Relaxed structures: P4/nmm SmSF(001) on P63mc InN(10-10)

4 cells of SmSF(001) on 3 of InN(10-10), with [110] along [0001]; the film is strained by +4.7% and −2.9% in the plane and −0.5% along its normal. The learned potential PET-MAD placed the film on the substrate, for up to three pairs of terminations. DFT then relaxed up to 6 Å on each side of the interface, with the rest of the substrate held and the rest of the film rigid, and the same atoms of each slab alone.

The interface (24 F, 48 In, 48 N, 24 S and 24 Sm atoms), relaxed in r2SCAN+rVV10:
168
Lattice="0 5.723 0 -10.6212 0 0 0 0 57.6" pbc="T T F"
N -8.852 3.538 7.054
N -5.312 3.538 7.054
N -1.771 3.538 7.054
In -8.853 5.551 7.343
In -5.313 5.551 7.343
In -1.772 5.551 7.343
In -7.081 2.881 7.985
In -3.54 2.881 7.985
In 0 2.881 7.985
N -7.083 0.724 8.069
N -3.542 0.724 8.069
N -0.002 0.724 8.069
N -7.081 3.559 10.102
N -3.541 3.559 10.102
N -0.001 3.559 10.102
In -7.082 5.714 10.17
In -3.542 5.714 10.17
In -0.001 5.714 10.17
N -8.852 0.715 11.13
N -5.312 0.715 11.13
N -1.772 0.715 11.13
In -8.851 2.888 11.119
In -5.311 2.888 11.119
In -1.771 2.888 11.119
In -8.851 0.011 13.175
In -5.311 0.011 13.175
In -1.77 0.011 13.175
N -8.851 3.566 13.175
N -5.311 3.566 13.175
N -1.77 3.566 13.175
N -7.081 0.705 14.197
N -3.54 0.705 14.197
N 0 0.705 14.197
In -7.081 2.872 14.197
In -3.54 2.872 14.197
In 0 2.872 14.197
In -7.081 0.011 16.241
In -3.54 0.011 16.241
In 0 0.011 16.241
N -7.081 3.566 16.241
N -3.54 3.566 16.241
N 0 3.566 16.241
N -8.851 0.705 17.263
N -5.311 0.705 17.263
N -1.77 0.705 17.263
In -8.851 2.872 17.263
In -5.311 2.872 17.263
In -1.77 2.872 17.263
In -8.851 0.011 19.307
In -5.311 0.011 19.307
In -1.77 0.011 19.307
N -8.851 3.566 19.307
N -5.311 3.566 19.307
N -1.77 3.566 19.307
N -7.081 0.705 20.329
N -3.54 0.705 20.329
N 0 0.705 20.329
In -7.081 2.872 20.329
In -3.54 2.872 20.329
In 0 2.872 20.329
In -7.081 0.011 22.373
In -3.54 0.011 22.373
In 0 0.011 22.373
N -7.081 3.566 22.373
N -3.54 3.566 22.373
N 0 3.566 22.373
N -8.851 0.705 23.395
N -5.311 0.705 23.395
N -1.77 0.705 23.395
In -8.851 2.872 23.395
In -5.311 2.872 23.395
In -1.77 2.872 23.395
In -8.951 0.009 25.415
In -5.203 0.009 25.415
N -8.92 3.569 25.429
N -5.234 3.569 25.429
In -1.766 0.032 25.509
N -1.766 3.569 25.474
N -7.077 0.721 26.159
In -7.077 2.855 26.25
In -3.509 2.858 26.523
In -0.023 2.858 26.523
N -3.526 0.686 26.596
N -0.006 0.686 26.597
In -7.074 5.708 28.119
N -7.075 3.575 28.266
N -10.61 3.565 28.626
N -3.538 3.565 28.626
In -10.602 0.029 28.769
In -3.545 0.029 28.77
In -8.758 2.771 29.274
In -5.39 2.771 29.271
N -8.622 0.673 29.4
N -5.525 0.673 29.398
In -1.763 2.773 29.619
N -1.763 0.656 29.766
Sm -7.072 0.426 31.276
S -7.075 3.291 31.629
S -1.755 3.352 32.065
S -9.712 0.434 32.259
S -4.428 0.434 32.258
Sm -1.758 0.47 32.893
Sm -9.659 3.325 33.302
Sm -4.473 3.329 33.309
F -3.036 1.914 34.546
F -0.479 1.914 34.548
F -8.415 1.995 34.647
F -5.723 1.995 34.649
F -8.41 4.637 34.65
F -3.035 4.707 34.551
F -0.482 4.708 34.555
F -5.728 4.638 34.652
Sm -9.677 0.456 36.089
Sm -4.458 0.458 36.092
Sm -7.067 3.313 36.165
Sm -1.754 3.315 36.201
S -7.066 0.453 36.998
S -1.755 0.453 36.998
S -9.721 3.315 36.998
S -4.41 3.315 36.998
S -9.723 0.452 39.005
S -4.412 0.452 39.005
S -7.068 3.314 39.005
S -1.757 3.314 39.005
Sm -7.067 0.452 39.865
Sm -1.757 0.452 39.865
Sm -9.723 3.314 39.865
Sm -4.412 3.314 39.865
F -8.396 1.884 41.413
F -5.739 1.881 41.412
F -3.085 1.884 41.413
F -0.428 1.881 41.412
F -8.394 4.742 41.412
F -5.74 4.745 41.413
F -3.084 4.742 41.412
F -0.43 4.745 41.413
Sm -9.721 0.453 42.96
Sm -4.411 0.453 42.96
Sm -7.066 3.314 42.96
Sm -1.755 3.314 42.96
S -7.066 0.453 43.82
S -1.755 0.453 43.82
S -9.721 3.315 43.82
S -4.41 3.315 43.82
S -9.723 0.452 45.826
S -4.412 0.452 45.826
S -7.068 3.314 45.826
S -1.757 3.314 45.826
Sm -7.068 0.452 46.629
Sm -1.758 0.452 46.629
Sm -9.723 3.314 46.629
Sm -4.413 3.314 46.629
F -8.392 1.881 48.133
F -5.738 1.884 48.132
F -3.081 1.881 48.133
F -0.427 1.884 48.132
F -8.393 4.745 48.132
F -5.737 4.743 48.133
F -3.083 4.745 48.132
F -0.426 4.743 48.133
Sm -9.722 0.448 49.617
Sm -4.411 0.448 49.617
Sm -7.067 3.309 49.617
Sm -1.756 3.309 49.617
S -7.066 0.453 50.544
S -1.755 0.453 50.544
S -9.721 3.315 50.544
S -4.41 3.315 50.544

The strained slab of P4/nmm SmSF(001) alone (24 F, 24 S and 24 Sm atoms), relaxed in r2SCAN+rVV10:
72
Lattice="0 5.723 0 -10.6212 0 0 0 0 32" pbc="T T F"
S -9.718 0.415 6.724
S -4.408 0.414 6.722
S -7.063 3.277 6.723
S -1.752 3.277 6.722
Sm -7.062 0.414 7.671
Sm -1.752 0.414 7.67
Sm -9.719 3.277 7.67
Sm -4.407 3.278 7.67
F -8.391 1.846 9.203
F -5.736 1.846 9.203
F -3.081 1.846 9.203
F -0.425 1.845 9.203
F -8.392 4.707 9.203
F -5.736 4.707 9.203
F -3.081 4.707 9.203
F -0.425 4.708 9.203
Sm -9.719 0.415 10.735
Sm -4.408 0.416 10.735
Sm -7.064 3.276 10.734
Sm -1.753 3.276 10.735
S -7.064 0.415 11.59
S -1.753 0.415 11.59
S -9.719 3.277 11.59
S -4.408 3.277 11.59
S -9.721 0.414 13.597
S -4.41 0.414 13.597
S -7.065 3.276 13.597
S -1.755 3.276 13.597
Sm -7.065 0.414 14.457
Sm -1.755 0.414 14.457
Sm -9.72 3.276 14.457
Sm -4.41 3.276 14.457
F -8.393 1.846 16.005
F -5.737 1.843 16.004
F -3.083 1.846 16.005
F -0.426 1.843 16.004
F -8.392 4.705 16.004
F -5.738 4.707 16.005
F -3.081 4.705 16.004
F -0.427 4.707 16.005
Sm -9.719 0.415 17.552
Sm -4.408 0.415 17.552
Sm -7.064 3.277 17.552
Sm -1.753 3.277 17.552
S -7.064 0.415 18.412
S -1.753 0.415 18.412
S -9.719 3.277 18.412
S -4.408 3.277 18.412
S -9.721 0.414 20.418
S -4.41 0.414 20.418
S -7.065 3.276 20.418
S -1.755 3.276 20.418
Sm -7.066 0.414 21.221
Sm -1.755 0.414 21.221
Sm -9.721 3.276 21.221
Sm -4.411 3.276 21.221
F -8.39 1.843 22.725
F -5.736 1.846 22.724
F -3.079 1.843 22.725
F -0.425 1.846 22.724
F -8.391 4.707 22.724
F -5.734 4.705 22.725
F -3.08 4.707 22.724
F -0.424 4.705 22.725
Sm -9.72 0.41 24.209
Sm -4.409 0.41 24.209
Sm -7.064 3.271 24.209
Sm -1.754 3.271 24.209
S -7.063 0.415 25.136
S -1.753 0.415 25.136
S -9.719 3.277 25.136
S -4.408 3.277 25.136
